Relaxed structures from a DFT study of trisilylamine adsorbed on bare TiN(100)

They can include metastable forms and reference structures, such as a clean host or a free molecule. Learned potentials proposed many of the starting structures, and made any amorphous part.

A slab (H9N53Si3Ti52), relaxed in r2SCAN+rVV10 with the first 52 atoms held:
117
Lattice="10.77 0 0 0 10.77 0 0 0 27" pbc="T T F"
N 0 0 5
Ti 2.071 0.414 5
N 4.142 0.828 5
Ti 6.213 1.243 5
N 8.285 1.657 5
Ti 10.356 2.071 5
N 1.657 2.485 5
Ti 3.728 2.9 5
N 5.799 3.314 5
Ti 7.87 3.728 5
N 9.941 4.142 5
Ti 1.243 4.557 5
N 3.314 4.971 5
Ti 5.385 5.385 5
N 7.456 5.799 5
Ti 9.527 6.213 5
N 0.828 6.628 5
Ti 2.9 7.042 5
N 4.971 7.456 5
Ti 7.042 7.87 5
N 9.113 8.285 5
Ti 0.414 8.699 5
N 2.485 9.113 5
Ti 4.557 9.527 5
N 6.628 9.941 5
Ti 8.699 10.356 5
Ti 0 0 7.112
N 2.071 0.414 7.112
Ti 4.142 0.828 7.112
N 6.213 1.243 7.112
Ti 8.285 1.657 7.112
N 10.356 2.071 7.112
Ti 1.657 2.485 7.112
N 3.728 2.9 7.112
Ti 5.799 3.314 7.112
N 7.87 3.728 7.112
Ti 9.941 4.142 7.112
N 1.243 4.557 7.112
Ti 3.314 4.971 7.112
N 5.385 5.385 7.112
Ti 7.456 5.799 7.112
N 9.527 6.213 7.112
Ti 0.828 6.628 7.112
N 2.9 7.042 7.112
Ti 4.971 7.456 7.112
N 7.042 7.87 7.112
Ti 9.113 8.285 7.112
N 0.414 8.699 7.112
Ti 2.485 9.113 7.112
N 4.557 9.527 7.112
Ti 6.628 9.941 7.112
N 8.699 10.356 7.112
N 0.002 0.002 9.236
Ti 2.072 0.393 9.23
N 4.141 0.828 9.238
Ti 6.212 1.251 9.214
N 8.283 1.656 9.236
Ti 10.351 2.072 9.224
N 1.658 2.486 9.234
Ti 3.735 2.904 9.217
N 5.799 3.315 9.236
Ti 7.866 3.733 9.219
N 9.94 4.143 9.234
Ti 1.244 4.571 9.224
N 3.314 4.973 9.233
Ti 5.379 5.376 9.219
N 7.457 5.801 9.237
Ti 9.537 6.227 9.237
N 0.827 6.627 9.216
Ti 2.884 7.047 9.237
N 4.973 7.455 9.238
Ti 7.058 7.869 9.226
N 9.115 8.287 9.244
N 2.484 9.109 9.243
Ti 4.543 9.526 9.226
N 6.626 9.941 9.239
Ti 8.709 10.344 9.231
Ti 0.415 8.696 9.252
Ti 10.757 0.116 11.227
Ti 4.138 0.84 11.23
Ti 8.268 1.656 11.226
Ti 1.667 2.505 11.221
Ti 5.799 3.316 11.23
Ti 7.453 5.789 11.228
Ti 0.842 6.511 11.242
Ti 4.998 7.451 11.228
Ti 6.606 9.949 11.23
Ti 9.935 4.12 11.253
Ti 3.326 4.97 11.253
N 9.524 6.206 11.345
N 2.905 7.034 11.346
Ti 9.019 8.28 11.297
Ti 2.58 9.123 11.296
N 2.068 0.426 11.375
N 6.212 1.25 11.376
N 10.349 2.081 11.388
N 3.736 2.894 11.377
N 7.858 3.729 11.379
N 1.25 4.538 11.353
N 5.388 5.38 11.379
N 7.033 7.866 11.4
N 0.411 8.715 11.406
N 4.567 9.534 11.4
N 8.697 10.373 11.376
H 9.616 8.259 13.191
Si 0.445 8.552 13.15
H 2.034 8.889 13.188
H 10.257 4.442 13.488
H 2.908 5.127 13.478
N 0.788 6.824 13.636
H 8.912 6.357 14.147
H 0.213 9.729 14.058
Si 10.26 5.766 14.204
Si 2.392 6.341 14.2
H 3.409 7.407 14.157
H 10.556 5.401 15.613
H 2.256 5.877 15.605

A slab (H9N53Si3Ti52), relaxed in r2SCAN+rVV10 with the first 52 atoms held:
117
Lattice="10.77 0 0 0 10.77 0 0 0 27" pbc="T T F"
N 0 0 5
Ti 2.071 0.414 5
N 4.142 0.828 5
Ti 6.213 1.243 5
N 8.285 1.657 5
Ti 10.356 2.071 5
N 1.657 2.485 5
Ti 3.728 2.9 5
N 5.799 3.314 5
Ti 7.87 3.728 5
N 9.941 4.142 5
Ti 1.243 4.557 5
N 3.314 4.971 5
Ti 5.385 5.385 5
N 7.456 5.799 5
Ti 9.527 6.213 5
N 0.828 6.628 5
Ti 2.9 7.042 5
N 4.971 7.456 5
Ti 7.042 7.87 5
N 9.113 8.285 5
Ti 0.414 8.699 5
N 2.485 9.113 5
Ti 4.557 9.527 5
N 6.628 9.941 5
Ti 8.699 10.356 5
Ti 0 0 7.112
N 2.071 0.414 7.112
Ti 4.142 0.828 7.112
N 6.213 1.243 7.112
Ti 8.285 1.657 7.112
N 10.356 2.071 7.112
Ti 1.657 2.485 7.112
N 3.728 2.9 7.112
Ti 5.799 3.314 7.112
N 7.87 3.728 7.112
Ti 9.941 4.142 7.112
N 1.243 4.557 7.112
Ti 3.314 4.971 7.112
N 5.385 5.385 7.112
Ti 7.456 5.799 7.112
N 9.527 6.213 7.112
Ti 0.828 6.628 7.112
N 2.9 7.042 7.112
Ti 4.971 7.456 7.112
N 7.042 7.87 7.112
Ti 9.113 8.285 7.112
N 0.414 8.699 7.112
Ti 2.485 9.113 7.112
N 4.557 9.527 7.112
Ti 6.628 9.941 7.112
N 8.699 10.356 7.112
N 10.769 0.003 9.236
Ti 2.055 0.43 9.231
N 4.145 0.827 9.233
Ti 6.232 1.233 9.217
N 8.288 1.659 9.239
N 1.654 2.485 9.241
Ti 3.707 2.899 9.225
N 5.799 3.312 9.234
Ti 7.887 3.716 9.224
N 9.941 4.141 9.216
N 3.311 4.966 9.239
Ti 5.381 5.394 9.22
N 7.452 5.8 9.234
Ti 9.537 6.201 9.221
N 0.829 6.629 9.232
Ti 2.893 7.03 9.227
N 4.968 7.456 9.231
Ti 7.039 7.879 9.211
N 9.114 8.286 9.235
Ti 0.413 8.701 9.23
N 2.485 9.116 9.236
Ti 4.564 9.522 9.206
N 6.633 9.942 9.233
Ti 8.703 10.377 9.224
Ti 10.358 2.076 9.258
Ti 1.238 4.545 9.262
Ti 4.179 0.821 11.222
Ti 5.808 3.307 11.223
Ti 9.784 4.2 11.244
Ti 3.422 4.984 11.229
Ti 7.424 5.813 11.247
Ti 4.968 7.473 11.225
Ti 9.097 8.274 11.222
Ti 2.499 9.137 11.227
Ti 6.632 9.932 11.227
Ti 8.225 1.63 11.304
Ti 1.75 2.374 11.294
N 9.513 6.23 11.338
Ti 0.825 6.745 11.258
N 8.682 10.342 11.347
Ti 10.765 10.687 11.3
N 2.099 0.391 11.362
N 6.21 1.229 11.387
N 10.358 2.093 11.37
N 3.744 2.896 11.391
N 7.841 3.73 11.356
N 5.389 5.393 11.387
N 2.915 7.041 11.378
N 7.035 7.88 11.372
N 0.412 8.704 11.401
N 4.566 9.522 11.37
N 1.273 4.556 11.512
H 10.671 0.409 13.136
H 8.777 1.762 13.215
H 1.232 2.317 13.174
Si 0.901 4.742 13.193
Si 10.374 2.005 13.257
N 10.149 3.948 13.41
H 0.681 6.255 13.365
H 7.964 5.519 13.639
H 2.003 4.441 14.14
Si 8.864 4.574 14.392
H 10.453 1.836 14.751
H 8.013 3.477 14.901
H 9.403 5.367 15.527

A slab (H9N53Si3Ti52), relaxed in rev-vdW-DF2 with the first 52 atoms held:
117
Lattice="10.7851 0 0 0 10.7851 0 0 0 27.0378" pbc="T T F"
N 0 0 5.007
Ti 2.074 0.415 5.007
N 4.148 0.829 5.007
Ti 6.222 1.245 5.007
N 8.297 1.659 5.007
Ti 10.37 2.074 5.007
N 1.659 2.489 5.007
Ti 3.733 2.904 5.007
N 5.807 3.319 5.007
Ti 7.881 3.733 5.007
N 9.955 4.148 5.007
Ti 1.245 4.563 5.007
N 3.319 4.978 5.007
Ti 5.393 5.393 5.007
N 7.466 5.807 5.007
Ti 9.54 6.222 5.007
N 0.829 6.637 5.007
Ti 2.904 7.052 5.007
N 4.978 7.466 5.007
Ti 7.052 7.881 5.007
N 9.126 8.297 5.007
Ti 0.415 8.711 5.007
N 2.489 9.126 5.007
Ti 4.563 9.54 5.007
N 6.637 9.955 5.007
Ti 8.711 10.37 5.007
Ti 0 0 7.122
N 2.074 0.415 7.122
Ti 4.148 0.829 7.122
N 6.222 1.245 7.122
Ti 8.297 1.659 7.122
N 10.37 2.074 7.122
Ti 1.659 2.489 7.122
N 3.733 2.904 7.122
Ti 5.807 3.319 7.122
N 7.881 3.733 7.122
Ti 9.955 4.148 7.122
N 1.245 4.563 7.122
Ti 3.319 4.978 7.122
N 5.393 5.393 7.122
Ti 7.466 5.807 7.122
N 9.54 6.222 7.122
Ti 0.829 6.637 7.122
N 2.904 7.052 7.122
Ti 4.978 7.466 7.122
N 7.052 7.881 7.122
Ti 9.126 8.297 7.122
N 0.415 8.711 7.122
Ti 2.489 9.126 7.122
N 4.563 9.54 7.122
Ti 6.637 9.955 7.122
N 8.711 10.37 7.122
N 0.002 0.003 9.249
Ti 2.076 0.394 9.239
Ti 6.22 1.252 9.224
N 8.295 1.658 9.249
Ti 10.366 2.077 9.232
N 1.66 2.49 9.248
Ti 3.739 2.908 9.227
N 5.807 3.32 9.249
Ti 7.878 3.738 9.228
N 9.954 4.149 9.246
Ti 1.245 4.577 9.234
N 3.318 4.979 9.245
Ti 5.386 5.385 9.229
Ti 9.551 6.236 9.248
N 0.828 6.636 9.229
Ti 2.887 7.056 9.248
Ti 7.067 7.881 9.235
Ti 4.549 9.539 9.235
Ti 8.72 10.358 9.24
N 4.147 0.829 9.251
N 7.467 5.809 9.25
N 4.98 7.465 9.251
N 9.128 8.298 9.254
Ti 0.416 8.707 9.265
N 2.488 9.122 9.253
N 6.635 9.955 9.252
Ti 10.771 0.113 11.239
Ti 4.145 0.842 11.245
Ti 8.28 1.659 11.241
Ti 1.67 2.506 11.235
Ti 5.807 3.32 11.244
Ti 7.462 5.797 11.241
Ti 5.003 7.461 11.241
Ti 6.617 9.963 11.244
Ti 9.948 4.128 11.265
Ti 3.331 4.976 11.266
Ti 0.844 6.524 11.26
Ti 9.034 8.291 11.309
Ti 2.581 9.136 11.308
N 2.071 0.426 11.392
N 6.221 1.252 11.39
N 10.364 2.084 11.401
N 3.741 2.898 11.391
N 7.87 3.734 11.394
N 1.252 4.544 11.369
N 5.395 5.388 11.393
N 9.537 6.215 11.363
N 2.91 7.044 11.364
N 7.042 7.877 11.413
N 0.411 8.73 11.424
N 4.574 9.547 11.414
N 8.709 10.387 11.392
H 9.623 8.262 13.208
Si 0.446 8.559 13.183
H 2.047 8.896 13.205
H 10.262 4.429 13.502
H 2.93 5.121 13.494
N 0.792 6.817 13.653
H 0.218 9.72 14.124
Si 10.27 5.756 14.229
Si 2.406 6.337 14.228
H 8.92 6.365 14.174
H 3.416 7.42 14.188
H 10.575 5.388 15.645
H 2.26 5.863 15.638

A slab (H9N53Si3Ti52), relaxed in vdW-DF2 with the first 52 atoms held:
117
Lattice="11.0371 0 0 0 11.0371 0 0 0 27.6696" pbc="T T F"
N 0 0 5.124
Ti 2.122 0.424 5.124
N 4.245 0.849 5.124
Ti 6.367 1.274 5.124
N 8.491 1.698 5.124
Ti 10.613 2.122 5.124
N 1.698 2.547 5.124
Ti 3.821 2.972 5.124
N 5.943 3.396 5.124
Ti 8.065 3.821 5.124
N 10.188 4.245 5.124
Ti 1.274 4.67 5.124
N 3.396 5.094 5.124
Ti 5.519 5.519 5.124
N 7.641 5.943 5.124
Ti 9.763 6.367 5.124
N 0.849 6.792 5.124
Ti 2.972 7.217 5.124
N 5.094 7.641 5.124
Ti 7.217 8.065 5.124
N 9.339 8.491 5.124
Ti 0.424 8.915 5.124
N 2.547 9.339 5.124
Ti 4.67 9.763 5.124
N 6.792 10.188 5.124
Ti 8.915 10.613 5.124
Ti 0 0 7.288
N 2.122 0.424 7.288
Ti 4.245 0.849 7.288
N 6.367 1.274 7.288
Ti 8.491 1.698 7.288
N 10.613 2.122 7.288
Ti 1.698 2.547 7.288
N 3.821 2.972 7.288
Ti 5.943 3.396 7.288
N 8.065 3.821 7.288
Ti 10.188 4.245 7.288
N 1.274 4.67 7.288
Ti 3.396 5.094 7.288
N 5.519 5.519 7.288
Ti 7.641 5.943 7.288
N 9.763 6.367 7.288
Ti 0.849 6.792 7.288
N 2.972 7.217 7.288
Ti 5.094 7.641 7.288
N 7.217 8.065 7.288
Ti 9.339 8.491 7.288
N 0.424 8.915 7.288
Ti 2.547 9.339 7.288
N 4.67 9.763 7.288
Ti 6.792 10.188 7.288
N 8.915 10.613 7.288
Ti 6.364 1.282 9.437
Ti 10.609 2.122 9.444
Ti 3.829 2.974 9.438
Ti 8.059 3.824 9.439
Ti 5.513 5.51 9.44
Ti 7.236 8.066 9.449
Ti 4.654 9.763 9.449
N 0.002 0.002 9.474
Ti 2.124 0.395 9.461
N 4.243 0.848 9.477
N 8.488 1.696 9.473
N 1.7 2.548 9.472
N 5.943 3.397 9.472
N 10.186 4.245 9.472
Ti 1.274 4.686 9.45
N 3.397 5.097 9.471
N 7.643 5.946 9.475
Ti 9.776 6.392 9.472
N 0.847 6.792 9.463
Ti 2.949 7.231 9.473
N 5.097 7.64 9.476
N 9.342 8.493 9.486
Ti 0.425 8.91 9.499
N 2.545 9.335 9.485
N 6.789 10.188 9.478
Ti 8.927 10.593 9.462
Ti 11.027 0.138 11.506
Ti 4.239 0.871 11.513
Ti 8.463 1.691 11.506
Ti 1.715 2.577 11.501
Ti 5.945 3.397 11.512
Ti 10.169 4.207 11.52
Ti 3.424 5.094 11.522
Ti 7.64 5.925 11.506
Ti 0.86 6.647 11.535
Ti 5.131 7.63 11.505
Ti 6.759 10.201 11.512
N 2.119 0.443 11.642
N 6.366 1.282 11.645
N 3.83 2.969 11.646
N 8.054 3.82 11.648
N 1.281 4.65 11.639
N 5.522 5.513 11.648
N 9.759 6.351 11.615
N 2.982 7.203 11.616
Ti 9.224 8.495 11.596
Ti 2.661 9.348 11.595
N 8.909 10.633 11.644
N 10.605 2.132 11.658
N 7.209 8.061 11.673
N 0.421 8.934 11.716
N 4.678 9.77 11.674
H 9.88 8.505 13.492
Si 0.451 8.788 13.492
H 2.048 9.129 13.489
H 2.925 5.414 14.016
H 10.506 4.716 14.054
N 0.787 7.073 14.093
H 0.224 9.964 14.393
H 9.171 6.646 14.618
Si 10.507 6.043 14.742
Si 2.396 6.613 14.735
H 3.39 7.694 14.659
H 2.24 6.2 16.149
H 10.776 5.764 16.171

A slab (H9N53Si3Ti52), relaxed in rev-vdW-DF2 with the first 52 atoms held:
117
Lattice="10.7851 0 0 0 10.7851 0 0 0 27.0378" pbc="T T F"
N 0 0 5.007
Ti 2.074 0.415 5.007
N 4.148 0.829 5.007
Ti 6.222 1.245 5.007
N 8.297 1.659 5.007
Ti 10.37 2.074 5.007
N 1.659 2.489 5.007
Ti 3.733 2.904 5.007
N 5.807 3.319 5.007
Ti 7.881 3.733 5.007
N 9.955 4.148 5.007
Ti 1.245 4.563 5.007
N 3.319 4.978 5.007
Ti 5.393 5.393 5.007
N 7.466 5.807 5.007
Ti 9.54 6.222 5.007
N 0.829 6.637 5.007
Ti 2.904 7.052 5.007
N 4.978 7.466 5.007
Ti 7.052 7.881 5.007
N 9.126 8.297 5.007
Ti 0.415 8.711 5.007
N 2.489 9.126 5.007
Ti 4.563 9.54 5.007
N 6.637 9.955 5.007
Ti 8.711 10.37 5.007
Ti 0 0 7.122
N 2.074 0.415 7.122
Ti 4.148 0.829 7.122
N 6.222 1.245 7.122
Ti 8.297 1.659 7.122
N 10.37 2.074 7.122
Ti 1.659 2.489 7.122
N 3.733 2.904 7.122
Ti 5.807 3.319 7.122
N 7.881 3.733 7.122
Ti 9.955 4.148 7.122
N 1.245 4.563 7.122
Ti 3.319 4.978 7.122
N 5.393 5.393 7.122
Ti 7.466 5.807 7.122
N 9.54 6.222 7.122
Ti 0.829 6.637 7.122
N 2.904 7.052 7.122
Ti 4.978 7.466 7.122
N 7.052 7.881 7.122
Ti 9.126 8.297 7.122
N 0.415 8.711 7.122
Ti 2.489 9.126 7.122
N 4.563 9.54 7.122
Ti 6.637 9.955 7.122
N 8.711 10.37 7.122
N 10.783 0.002 9.245
Ti 2.057 0.429 9.24
N 4.151 0.828 9.247
Ti 6.24 1.236 9.226
N 8.3 1.661 9.25
Ti 3.712 2.902 9.234
N 5.807 3.316 9.247
Ti 7.898 3.721 9.234
N 9.955 4.146 9.227
Ti 5.39 5.4 9.228
N 7.463 5.808 9.247
Ti 9.551 6.209 9.232
N 0.83 6.638 9.244
Ti 2.896 7.041 9.236
N 4.976 7.467 9.245
Ti 7.049 7.889 9.22
N 9.126 8.297 9.248
Ti 0.413 8.714 9.239
N 2.489 9.129 9.25
Ti 4.57 9.536 9.216
N 6.642 9.956 9.247
Ti 8.716 10.392 9.235
Ti 10.373 2.079 9.271
N 1.656 2.488 9.251
Ti 1.238 4.552 9.274
N 3.317 4.973 9.252
Ti 4.183 0.821 11.237
Ti 5.814 3.311 11.236
Ti 3.424 4.992 11.241
Ti 4.975 7.482 11.239
Ti 9.109 8.287 11.236
Ti 2.503 9.147 11.242
Ti 6.641 9.946 11.241
Ti 8.239 1.632 11.316
Ti 1.75 2.382 11.306
Ti 9.803 4.203 11.259
Ti 7.436 5.822 11.259
Ti 0.825 6.749 11.271
Ti 10.781 10.705 11.309
N 2.101 0.393 11.379
N 6.218 1.231 11.401
N 10.372 2.096 11.382
N 3.748 2.901 11.405
N 7.853 3.735 11.373
N 5.397 5.4 11.4
N 9.527 6.238 11.356
N 2.919 7.05 11.394
N 7.045 7.891 11.387
N 0.413 8.715 11.414
N 4.571 9.535 11.385
N 8.695 10.358 11.365
N 1.275 4.561 11.53
H 10.688 0.4 13.156
H 8.783 1.759 13.232
H 1.238 2.322 13.195
Si 0.902 4.752 13.226
Si 10.387 2.001 13.29
N 10.156 3.951 13.432
H 0.675 6.273 13.389
H 7.97 5.535 13.67
H 2.009 4.447 14.18
Si 8.864 4.577 14.429
H 10.468 1.83 14.793
H 8.008 3.466 14.923
H 9.412 5.357 15.58

A slab (H9N53Si3Ti52), relaxed in vdW-DF2 with the first 52 atoms held:
117
Lattice="11.0371 0 0 0 11.0371 0 0 0 27.6696" pbc="T T F"
N 0 0 5.124
Ti 2.122 0.424 5.124
N 4.245 0.849 5.124
Ti 6.367 1.274 5.124
N 8.491 1.698 5.124
Ti 10.613 2.122 5.124
N 1.698 2.547 5.124
Ti 3.821 2.972 5.124
N 5.943 3.396 5.124
Ti 8.065 3.821 5.124
N 10.188 4.245 5.124
Ti 1.274 4.67 5.124
N 3.396 5.094 5.124
Ti 5.519 5.519 5.124
N 7.641 5.943 5.124
Ti 9.763 6.367 5.124
N 0.849 6.792 5.124
Ti 2.972 7.217 5.124
N 5.094 7.641 5.124
Ti 7.217 8.065 5.124
N 9.339 8.491 5.124
Ti 0.424 8.915 5.124
N 2.547 9.339 5.124
Ti 4.67 9.763 5.124
N 6.792 10.188 5.124
Ti 8.915 10.613 5.124
Ti 0 0 7.288
N 2.122 0.424 7.288
Ti 4.245 0.849 7.288
N 6.367 1.274 7.288
Ti 8.491 1.698 7.288
N 10.613 2.122 7.288
Ti 1.698 2.547 7.288
N 3.821 2.972 7.288
Ti 5.943 3.396 7.288
N 8.065 3.821 7.288
Ti 10.188 4.245 7.288
N 1.274 4.67 7.288
Ti 3.396 5.094 7.288
N 5.519 5.519 7.288
Ti 7.641 5.943 7.288
N 9.763 6.367 7.288
Ti 0.849 6.792 7.288
N 2.972 7.217 7.288
Ti 5.094 7.641 7.288
N 7.217 8.065 7.288
Ti 9.339 8.491 7.288
N 0.424 8.915 7.288
Ti 2.547 9.339 7.288
N 4.67 9.763 7.288
Ti 6.792 10.188 7.288
N 8.915 10.613 7.288
Ti 6.392 1.264 9.439
Ti 3.797 2.969 9.449
Ti 8.086 3.8 9.45
Ti 5.512 5.528 9.438
Ti 7.212 8.077 9.427
Ti 4.677 9.759 9.425
N -0.001 0.003 9.472
Ti 2.099 0.443 9.457
N 4.251 0.848 9.47
N 8.496 1.7 9.479
Ti 10.617 2.132 9.517
N 1.696 2.547 9.485
N 5.943 3.393 9.471
N 10.188 4.243 9.472
Ti 1.265 4.653 9.482
N 3.392 5.088 9.48
N 7.635 5.945 9.468
Ti 9.78 6.349 9.451
N 0.849 6.79 9.474
Ti 2.96 7.204 9.453
N 5.09 7.643 9.467
N 9.339 8.49 9.471
Ti 0.424 8.917 9.453
N 2.547 9.343 9.472
N 6.798 10.19 9.47
Ti 8.925 10.643 9.454
Ti 4.302 0.837 11.5
Ti 5.953 3.39 11.5
Ti 3.515 5.109 11.509
Ti 7.585 5.973 11.509
Ti 0.859 6.932 11.541
Ti 5.084 7.666 11.504
Ti 9.312 8.47 11.498
Ti 2.572 9.374 11.504
Ti 6.799 10.17 11.507
N 2.158 0.4 11.629
Ti 8.42 1.657 11.601
N 10.617 2.146 11.648
Ti 1.817 2.416 11.588
N 8.031 3.832 11.636
Ti 9.989 4.314 11.557
N 9.739 6.382 11.613
N 2.989 7.22 11.645
N 7.206 8.074 11.64
N 4.681 9.758 11.638
N 8.897 10.596 11.62
Ti 11.024 10.928 11.585
N 6.368 1.259 11.661
N 3.839 2.964 11.66
N 5.518 5.529 11.655
N 0.423 8.917 11.675
N 1.331 4.679 11.848
H 10.929 0.432 13.431
H 9.06 1.809 13.522
H 1.238 2.303 13.476
Si 0.931 4.865 13.542
Si 10.66 2.024 13.598
H 0.709 6.367 13.723
N 10.439 4.035 13.753
H 8.325 5.615 14.258
H 2.016 4.535 14.496
Si 9.226 4.608 14.898
H 10.729 1.859 15.089
H 8.389 3.484 15.364
H 9.864 5.272 16.061
